Relaxed structures: MgHfCu4

In MgHfCu4, one Cu atom in 16 was replaced by Co, Pd or Pt. All runs used one cell of 24 atoms, in which the atoms and the lattice relaxed.

Co substituting for Cu in MgHfCu4 (F-43m), 1 in 16, relaxed in r2SCAN:
{"group": "R3m", "cell": {"a": 9.819, "c": 12.097}, "sites": [["Co", "3a", 0, 0, 0.6254], ["Cu", "9b", 0.0828, 0.1657, 0.7913], ["Cu", "9b", 0.1666, 0.0833, 0.458], ["Cu", "9b", 0.1668, 0.3336, 0.9584], ["Cu", "18c", 0.0001, 0.2499, 0.1247], ["Hf", "3a", 0, 0, 0.2487], ["Hf", "9b", 0.0109, 0.5055, 0.2517], ["Mg", "3a", 0, 0, 0.997], ["Mg", "9b", 0.1667, 0.3334, 0.3343]]}

Co substituting for Cu in MgHfCu4 (F-43m), 1 in 16, relaxed in PBEsol:
{"group": "R3m", "cell": {"a": 9.779, "c": 12.034}, "sites": [["Co", "3a", 0, 0, 0.6252], ["Cu", "9b", 0.0829, 0.1658, 0.7912], ["Cu", "9b", 0.1665, 0.0833, 0.458], ["Cu", "9b", 0.1667, 0.3335, 0.9584], ["Cu", "18c", 0.0001, 0.2499, 0.1247], ["Hf", "3a", 0, 0, 0.2487], ["Hf", "9b", 0.0105, 0.5052, 0.2517], ["Mg", "3a", 0, 0, 0.997], ["Mg", "9b", 0.1668, 0.3335, 0.3343]]}

Pd substituting for Cu in MgHfCu4 (F-43m), 1 in 16, relaxed in r2SCAN:
{"group": "R3m", "cell": {"a": 9.859, "c": 12.229}, "sites": [["Cu", "9b", 0, 0.5, 0.6252], ["Cu", "9b", 0.0836, 0.1672, 0.7971], ["Cu", "9b", 0.1677, 0.0839, 0.4526], ["Cu", "18c", 0.0002, 0.2499, 0.1248], ["Hf", "3a", 0, 0, 0.2479], ["Hf", "9b", 0.0029, 0.5014, 0.2499], ["Mg", "3a", 0, 0, 0.0005], ["Mg", "9b", 0.0012, 0.5006, 0.0009], ["Pd", "3a", 0, 0, 0.6256]]}

Pd substituting for Cu in MgHfCu4 (F-43m), 1 in 16, relaxed in PBEsol:
{"group": "R3m", "cell": {"a": 9.814, "c": 12.17}, "sites": [["Cu", "9b", 0.0001, 0.5, 0.6252], ["Cu", "9b", 0.0836, 0.1673, 0.7969], ["Cu", "9b", 0.1677, 0.0838, 0.4527], ["Cu", "18c", 0.0001, 0.2498, 0.1248], ["Hf", "3a", 0, 0, 0.2479], ["Hf", "9b", 0.0029, 0.5015, 0.25], ["Mg", "3a", 0, 0, 0.0005], ["Mg", "9b", 0.001, 0.5005, 0.0009], ["Pd", "3a", 0, 0, 0.6255]]}

Pt substituting for Cu in MgHfCu4 (F-43m), 1 in 16, relaxed in r2SCAN:
{"group": "R3m", "cell": {"a": 9.853, "c": 12.259}, "sites": [["Cu", "9b", 0.0003, 0.5002, 0.6249], ["Cu", "9b", 0.0836, 0.1672, 0.7975], ["Cu", "9b", 0.168, 0.084, 0.4516], ["Cu", "18c", 0.0002, 0.2498, 0.1247], ["Hf", "3a", 0, 0, 0.2467], ["Hf", "9b", 0.0059, 0.503, 0.2511], ["Mg", "3a", 0, 0, 0.9999], ["Mg", "9b", 0.002, 0.501, 0.0015], ["Pt", "3a", 0, 0, 0.6252]]}

Pt substituting for Cu in MgHfCu4 (F-43m), 1 in 16, relaxed in PBEsol:
{"group": "R3m", "cell": {"a": 9.811, "c": 12.194}, "sites": [["Cu", "9b", 0.0004, 0.5002, 0.6249], ["Cu", "9b", 0.0837, 0.1673, 0.7973], ["Cu", "9b", 0.168, 0.084, 0.4518], ["Cu", "18c", 0.0001, 0.2497, 0.1248], ["Hf", "3a", 0, 0, 0.2468], ["Hf", "9b", 0.0056, 0.5028, 0.2512], ["Mg", "3a", 0, 0, 0.9999], ["Mg", "9b", 0.002, 0.501, 0.0014], ["Pt", "3a", 0, 0, 0.6251]]}
